Relaxed surfaces of Zn4SeS3 (P-43m)

Miller indices refer to the conventional cell with roughly a = 5.5 Å. A slab's termination, or an adsorbate's site, needn't be the most stable one. Unless it was free, the lattice is the bulk crystal's, which may come from another functional.

A (210) slab with H added as an adsorbate (1 H, 18 S, 6 Se and 24 Zn atoms, net moment 1 μB), relaxed in r2SCAN with the first 26 atoms held:
49
Lattice="10.9169 0 0 0 12.2055 0 0 0 21.2633" pbc="T T F"
S 2.646 9.713 5.501
S 10.78 3.505 5.556
Zn 9.971 5.205 6.624
Se 0.002 7.388 6.633
Zn 1.805 11.374 6.607
Se 5.641 7.403 6.653
S 8.263 1.236 6.774
S 2.753 1.196 6.858
Zn 1.181 2.817 7.163
Zn 4.012 5.978 7.228
Zn 3.915 9.133 7.183
Zn 6.678 12.104 7.316
Zn 7.221 2.913 7.902
Zn 9.82 8.936 7.997
S 8.15 4.945 8.107
S 10.903 10.963 8.184
S 2.539 4.802 8.273
S 5.244 10.861 8.314
Zn 1.227 6.772 8.616
Zn 3.862 0.588 8.73
Zn 9.505 0.552 8.688
Zn 6.791 6.779 8.733
S 2.683 8.523 9.28
Se 5.412 2.424 9.369
Se 10.87 2.458 9.394
S 8.141 8.565 9.484
Zn 1.358 10.305 10.032
Zn 4.043 4.312 10.087
Zn 9.424 4.324 10.078
Zn 6.608 10.233 10.171
S 7.965 0.029 10.47
S 5.425 6.123 10.52
S 10.835 6.175 10.526
S 2.661 0.002 10.666
Zn 1.759 2.106 10.894
Zn 3.956 7.882 11.119
Zn 9.478 7.883 11.445
Zn 6.686 2.019 11.542
Zn 9.459 11.087 11.516
Zn 1.835 5.769 11.682
S 8.2 3.696 11.898
S 2.81 3.76 11.969
Zn 7.176 5.688 12.02
H 2.757 7.065 12.116
Se 5.351 9.59 12.118
Se 0.182 9.681 12.104
Zn 4.46 11.819 12.101
S 8.011 7.424 13.076
S 5.416 1.24 13.178

A (210) slab with H added as an adsorbate (1 H, 18 S, 6 Se and 24 Zn atoms, net moment 1 μB), relaxed in r2SCAN with the first 26 atoms held:
49
Lattice="10.9169 0 0 0 12.2055 0 0 0 21.2633" pbc="T T F"
S 2.646 9.713 5.501
S 10.78 3.505 5.556
Zn 9.971 5.205 6.624
Se 0.002 7.388 6.633
Zn 1.805 11.374 6.607
Se 5.641 7.403 6.653
S 8.263 1.236 6.774
S 2.753 1.196 6.858
Zn 1.181 2.817 7.163
Zn 4.012 5.978 7.228
Zn 3.915 9.133 7.183
Zn 6.678 12.104 7.316
Zn 7.221 2.913 7.902
Zn 9.82 8.936 7.997
S 8.15 4.945 8.107
S 10.903 10.963 8.184
S 2.539 4.802 8.273
S 5.244 10.861 8.314
Zn 1.227 6.772 8.616
Zn 3.862 0.588 8.73
Zn 9.505 0.552 8.688
Zn 6.791 6.779 8.733
S 2.683 8.523 9.28
Se 5.412 2.424 9.369
Se 10.87 2.458 9.394
S 8.141 8.565 9.484
Zn 1.384 10.34 10.017
Zn 4.042 4.293 10.07
Zn 9.423 4.309 10.054
Zn 6.588 10.252 10.171
S 7.958 0.031 10.465
S 5.426 6.124 10.534
S 10.843 6.164 10.529
S 2.67 0.025 10.684
Zn 1.762 2.135 10.905
Zn 3.915 7.863 11.113
Zn 9.553 7.918 11.328
Zn 9.491 11.134 11.485
Zn 6.659 2.016 11.573
Zn 1.945 5.85 11.604
S 8.24 3.656 11.907
S 2.836 3.793 11.976
Zn 7.13 5.567 11.952
Se 5.288 9.593 12.097
Se 0.179 9.692 12.101
Zn 4.476 11.864 12.149
H 7.2 8.212 12.855
S 8.145 7.262 13.086
S 5.472 1.236 13.244

A (210) slab (18 S, 6 Se and 24 Zn atoms), relaxed in r2SCAN with the first 26 atoms held:
48
Lattice="10.9169 0 0 0 12.2055 0 0 0 21.2633" pbc="T T F"
S 2.646 9.713 5.501
S 10.78 3.505 5.556
Zn 9.971 5.205 6.624
Se 0.002 7.388 6.633
Zn 1.805 11.374 6.607
Se 5.641 7.403 6.653
S 8.263 1.236 6.774
S 2.753 1.196 6.858
Zn 1.181 2.817 7.163
Zn 4.012 5.978 7.228
Zn 3.915 9.133 7.183
Zn 6.678 12.104 7.316
Zn 7.221 2.913 7.902
Zn 9.82 8.936 7.997
S 8.15 4.945 8.107
S 10.903 10.963 8.184
S 2.539 4.802 8.273
S 5.244 10.861 8.314
Zn 1.227 6.772 8.616
Zn 3.862 0.588 8.73
Zn 9.505 0.552 8.688
Zn 6.791 6.779 8.733
S 2.683 8.523 9.28
Se 5.412 2.424 9.369
Se 10.87 2.458 9.394
S 8.141 8.565 9.484
Zn 9.317 4.294 10.033
Zn 1.333 10.309 10.03
Zn 4.046 4.33 10.074
Zn 6.685 10.316 10.147
S 10.702 6.224 10.449
S 7.997 0.081 10.489
S 5.444 6.125 10.579
S 2.693 12.141 10.657
Zn 4.362 8.153 10.766
Zn 1.761 1.967 10.861
Zn 1.215 4.973 11.442
Zn 9.47 11.112 11.534
Zn 6.64 2.065 11.6
Zn 9.37 7.955 11.579
S 8.21 3.685 11.906
S 2.803 3.643 11.988
Se 0.18 9.685 12.108
Se 5.461 9.699 12.13
Zn 4.514 11.883 12.139
Zn 7.263 5.713 12.155
S 5.322 1.378 13.208
S 8.106 7.372 13.263

A (210) slab with CO added as an adsorbate (1 C, 1 O, 24 S, 8 Se and 32 Zn atoms), relaxed in r2SCAN with the first 34 atoms held:
66
Lattice="10.9169 0 0 0 12.2055 0 0 0 23.7044" pbc="T T F"
S 10.781 3.521 5.51
S 2.698 9.71 5.499
Se 5.639 7.392 6.633
Zn 1.866 11.403 6.554
Zn 9.985 5.174 6.662
Se 0.077 7.328 6.718
S 8.25 1.251 6.771
S 2.805 1.221 6.866
Zn 1.207 2.832 7.099
Zn 3.965 6.005 7.171
Zn 3.915 9.121 7.224
Zn 6.63 12.151 7.27
Zn 7.285 2.93 7.937
Zn 9.893 8.964 7.945
S 0.005 11.006 8.094
S 2.528 4.805 8.233
S 8.21 4.953 8.213
S 5.241 10.892 8.306
Zn 9.533 0.579 8.696
Zn 6.763 6.754 8.706
Zn 3.849 0.613 8.78
Zn 1.238 6.754 8.771
Se 10.894 2.486 9.295
S 2.709 8.53 9.3
Se 5.419 2.449 9.38
S 8.134 8.571 9.367
Zn 1.382 10.38 9.897
Zn 3.969 4.347 10.008
Zn 6.772 10.383 10.041
Zn 9.488 4.311 10.102
S 8.126 0.014 10.517
S 5.419 6.097 10.537
S 10.877 6.108 10.667
S 2.668 12.191 10.687
Zn 4.033 7.917 11.115
Zn 1.34 1.809 11.16
Zn 9.434 7.862 11.182
Zn 6.828 1.804 11.298
S 2.69 3.646 11.844
Se 10.882 9.731 11.799
S 8.141 3.672 11.9
Se 5.392 9.778 11.93
Zn 6.686 5.458 12.426
Zn 9.375 11.587 12.38
Zn 1.334 5.485 12.493
Zn 3.941 11.65 12.603
S 10.751 1.27 12.828
S 7.986 7.39 12.949
S 2.751 7.304 13.022
S 5.467 1.195 13.14
Zn 4.434 3.251 13.271
Zn 1.794 9.338 13.318
Zn 9.477 3.013 13.796
Zn 9.424 6.186 14.001
Zn 6.675 9.329 14.062
S 8.306 10.926 14.284
Zn 0.712 0.146 14.544
Zn 7.323 0.734 14.546
Se 0.177 4.795 14.538
Se 5.56 4.871 14.5
S 2.569 11.099 14.468
Zn 4.533 7.04 14.555
S 8.551 2.18 15.661
S 5.384 8.664 15.707
C 10.47 0.527 16.222
O 10.383 0.287 17.333

A (210) slab (24 S, 8 Se and 32 Zn atoms), relaxed in r2SCAN with the first 34 atoms held:
64
Lattice="10.9169 0 0 0 12.2055 0 0 0 23.7044" pbc="T T F"
S 10.781 3.521 5.51
S 2.698 9.71 5.499
Se 5.639 7.392 6.633
Zn 1.866 11.403 6.554
Zn 9.985 5.174 6.662
Se 0.077 7.328 6.718
S 8.25 1.251 6.771
S 2.805 1.221 6.866
Zn 1.207 2.832 7.099
Zn 3.965 6.005 7.171
Zn 3.915 9.121 7.224
Zn 6.63 12.151 7.27
Zn 7.285 2.93 7.937
Zn 9.893 8.964 7.945
S 0.005 11.006 8.094
S 2.528 4.805 8.233
S 8.21 4.953 8.213
S 5.241 10.892 8.306
Zn 9.533 0.579 8.696
Zn 6.763 6.754 8.706
Zn 3.849 0.613 8.78
Zn 1.238 6.754 8.771
Se 10.894 2.486 9.295
S 2.709 8.53 9.3
Se 5.419 2.449 9.38
S 8.134 8.571 9.367
Zn 1.382 10.38 9.897
Zn 3.969 4.347 10.008
Zn 6.772 10.383 10.041
Zn 9.488 4.311 10.102
S 8.126 0.014 10.517
S 5.419 6.097 10.537
S 10.877 6.108 10.667
S 2.668 12.191 10.687
Zn 4.029 7.894 11.103
Zn 1.314 1.824 11.164
Zn 9.427 7.858 11.196
Zn 6.84 1.826 11.307
S 2.677 3.636 11.839
Se 10.877 9.756 11.824
S 8.167 3.675 11.904
Se 5.436 9.718 11.91
Zn 6.696 5.452 12.433
Zn 9.31 11.592 12.425
Zn 1.305 5.452 12.501
Zn 4.076 11.626 12.507
S 10.7 1.315 12.9
S 2.751 7.253 12.992
S 7.989 7.399 12.973
S 5.463 1.2 13.11
Zn 4.434 3.242 13.262
Zn 1.826 9.277 13.268
Zn 1.176 0.063 13.94
Zn 9.371 3.087 13.979
Zn 9.425 6.196 14.031
Zn 6.668 9.37 14.105
S 8.262 10.985 14.337
S 2.792 10.956 14.435
Se 5.54 4.876 14.487
Zn 4.527 7.028 14.545
Zn 7.325 0.804 14.65
Se 0.182 4.81 14.573
S 8.157 2.495 15.706
S 5.32 8.683 15.693

A (210) slab with H added as an adsorbate (1 H, 18 S, 6 Se and 24 Zn atoms, net moment 1 μB), relaxed in RPBE with the first 26 atoms held:
49
Lattice="11.1718 0 0 0 12.4905 0 0 0 21.4343" pbc="T T F"
S 11.046 3.631 5.494
S 2.733 9.944 5.467
Zn 10.203 5.322 6.628
Zn 1.87 11.622 6.593
Se -0.001 7.552 6.679
Se 5.781 7.565 6.661
S 8.428 1.266 6.83
S 2.803 1.207 6.874
Zn 1.146 2.805 7.111
Zn 4.118 6.119 7.241
Zn 4.033 9.356 7.17
Zn 6.825 12.38 7.335
Zn 7.36 2.978 7.982
Zn 10.04 9.13 8.065
S 8.342 5.04 8.165
S 11.164 11.195 8.236
S 2.625 4.945 8.321
S 5.372 11.135 8.366
Zn 1.28 6.935 8.689
Zn 9.729 0.522 8.775
Zn 3.939 0.619 8.797
Zn 6.951 6.933 8.799
Se 11.109 2.507 9.439
S 2.748 8.74 9.354
Se 5.523 2.489 9.495
S 8.334 8.746 9.58
Zn 1.389 10.541 10.138
Zn 9.638 4.406 10.188
Zn 4.142 4.454 10.183
Zn 6.78 10.467 10.274
S 8.171 0.007 10.599
S 5.571 6.28 10.644
S 11.087 6.31 10.634
S 2.722 0.023 10.777
Zn 1.779 2.168 10.983
Zn 4.047 8.082 11.236
Zn 9.719 8.048 11.618
Zn 6.815 2.113 11.741
Zn 9.683 11.344 11.675
Zn 1.856 5.885 11.809
S 2.86 3.847 12.082
S 8.393 3.79 12.058
Zn 7.357 5.827 12.191
H 2.826 7.195 12.222
Se 5.463 9.832 12.243
Se 0.182 9.915 12.267
Zn 4.557 12.113 12.261
S 8.239 7.566 13.279
S 5.565 1.238 13.392

A (210) slab with H added as an adsorbate (1 H, 18 S, 6 Se and 24 Zn atoms, net moment 1 μB), relaxed in RPBE with the first 26 atoms held:
49
Lattice="11.1718 0 0 0 12.4905 0 0 0 21.4343" pbc="T T F"
S 11.046 3.631 5.494
S 2.733 9.944 5.467
Zn 10.203 5.322 6.628
Zn 1.87 11.622 6.593
Se -0.001 7.552 6.679
Se 5.781 7.565 6.661
S 8.428 1.266 6.83
S 2.803 1.207 6.874
Zn 1.146 2.805 7.111
Zn 4.118 6.119 7.241
Zn 4.033 9.356 7.17
Zn 6.825 12.38 7.335
Zn 7.36 2.978 7.982
Zn 10.04 9.13 8.065
S 8.342 5.04 8.165
S 11.164 11.195 8.236
S 2.625 4.945 8.321
S 5.372 11.135 8.366
Zn 1.28 6.935 8.689
Zn 9.729 0.522 8.775
Zn 3.939 0.619 8.797
Zn 6.951 6.933 8.799
Se 11.109 2.507 9.439
S 2.748 8.74 9.354
Se 5.523 2.489 9.495
S 8.334 8.746 9.58
Zn 1.408 10.579 10.124
Zn 4.122 4.426 10.171
Zn 9.632 4.391 10.162
Zn 6.768 10.504 10.27
S 8.17 0.01 10.594
S 11.092 6.296 10.634
S 5.564 6.277 10.654
S 2.731 0.037 10.796
Zn 1.774 2.186 10.998
Zn 4.044 8.093 11.196
Zn 9.792 8.088 11.466
Zn 9.706 11.383 11.661
Zn 6.769 2.121 11.782
Zn 1.956 5.964 11.769
S 8.419 3.76 12.066
S 2.88 3.866 12.096
Zn 7.294 5.713 12.11
Se 5.43 9.841 12.236
Se 0.176 9.915 12.26
Zn 4.573 12.154 12.312
H 7.432 8.377 13.089
S 8.373 7.405 13.284
S 5.617 1.229 13.461

A (210) slab (18 S, 6 Se and 24 Zn atoms), relaxed in RPBE with the first 26 atoms held:
48
Lattice="11.1718 0 0 0 12.4905 0 0 0 21.4343" pbc="T T F"
S 11.046 3.631 5.494
S 2.733 9.944 5.467
Zn 10.203 5.322 6.628
Zn 1.87 11.622 6.593
Se -0.001 7.552 6.679
Se 5.781 7.565 6.661
S 8.428 1.266 6.83
S 2.803 1.207 6.874
Zn 1.146 2.805 7.111
Zn 4.118 6.119 7.241
Zn 4.033 9.356 7.17
Zn 6.825 12.38 7.335
Zn 7.36 2.978 7.982
Zn 10.04 9.13 8.065
S 8.342 5.04 8.165
S 11.164 11.195 8.236
S 2.625 4.945 8.321
S 5.372 11.135 8.366
Zn 1.28 6.935 8.689
Zn 9.729 0.522 8.775
Zn 3.939 0.619 8.797
Zn 6.951 6.933 8.799
Se 11.109 2.507 9.439
S 2.748 8.74 9.354
Se 5.523 2.489 9.495
S 8.334 8.746 9.58
Zn 9.526 4.375 10.133
Zn 1.364 10.557 10.135
Zn 4.148 4.475 10.155
Zn 6.861 10.546 10.249
S 8.203 0.054 10.617
S 10.96 6.348 10.574
S 5.583 6.292 10.7
S 2.754 12.45 10.773
Zn 4.45 8.35 10.875
Zn 1.774 2.024 10.952
Zn 1.254 5.111 11.599
Zn 9.701 11.372 11.691
Zn 6.75 2.166 11.816
Zn 9.623 8.132 11.77
S 2.852 3.731 12.105
S 8.394 3.781 12.059
Zn 7.465 5.858 12.344
Se 0.196 9.93 12.274
Se 5.574 9.936 12.26
Zn 4.612 12.168 12.304
S 5.477 1.358 13.441
S 8.321 7.54 13.471
